Relaxed structures from a DFT study of the hcp Ru(0001) / Ir2Si-terminated MnP-type IrSi(101) junction

They can include metastable forms and reference structures, such as a clean host or a free molecule. Learned potentials proposed many of the starting structures, and made any amorphous part.

One of the parted halves (36 Ir and 36 Si atoms), relaxed in r2SCAN with the first 36 atoms held:
72
Lattice="8.2404 0 0 0 9.5642 0 0 0 35" pbc="T T F"
Si 8.029 1.938 23.052
Si 8.029 5.126 23.052
Si 8.029 8.314 23.052
Si 3.333 1.938 23.557
Si 3.333 5.126 23.557
Si 3.333 8.314 23.557
Ir 1.578 0.344 23.785
Ir 5.722 1.938 23.796
Ir 1.578 3.532 23.785
Ir 5.722 5.126 23.796
Ir 1.578 6.72 23.785
Ir 5.722 8.314 23.796
Ir 3.796 0.344 25.514
Ir 7.94 1.938 25.525
Ir 3.796 3.532 25.514
Ir 7.94 5.126 25.525
Ir 3.796 6.72 25.514
Ir 7.94 8.314 25.525
Si 6.186 0.344 25.753
Si 6.186 3.532 25.753
Si 6.186 6.72 25.753
Si 1.489 0.344 26.258
Si 1.489 3.532 26.258
Si 1.489 6.72 26.258
Si 3.382 1.938 27.273
Si 3.382 5.126 27.273
Si 3.382 8.314 27.273
Si 6.926 1.938 27.778
Si 6.926 5.126 27.778
Si 6.926 8.314 27.778
Ir 5.172 0.344 28.006
Ir 1.075 1.938 28.017
Ir 5.172 3.532 28.006
Ir 1.075 5.126 28.017
Ir 5.172 6.72 28.006
Ir 1.075 8.314 28.017
Si 7.071 3.548 16.518
Ir 4.792 3.537 17.134
Ir 4.767 0.396 17.181
Ir 0.624 2.14 17.177
Ir 0.634 4.963 17.179
Ir 4.764 6.668 17.175
Ir 0.596 8.281 17.152
Si 7.184 0.436 17.28
Si 7.155 6.614 17.267
Si 2.39 0.357 17.657
Si 2.406 6.702 17.654
Si 2.498 3.533 17.893
Si 4.384 1.978 18.822
Si 4.384 5.088 18.825
Si 4.408 8.314 18.773
Si 7.977 2.024 19.317
Si 7.979 5.046 19.321
Si 7.883 8.311 19.31
Ir 6.235 0.457 19.572
Ir 2.109 1.772 19.608
Ir 2.113 5.289 19.61
Ir 6.23 6.606 19.574
Ir 2.097 8.314 19.573
Ir 6.146 3.534 19.686
Ir 0.172 0.348 21.309
Ir 4.319 1.836 21.321
Ir 0.233 3.535 21.29
Ir 4.319 5.227 21.324
Ir 0.173 6.714 21.308
Ir 4.369 8.315 21.272
Si 2.55 0.301 21.534
Si 2.635 3.532 21.495
Si 2.551 6.762 21.535
Si 6.14 0.34 22.045
Si 6.091 3.532 22.045
Si 6.14 6.724 22.046
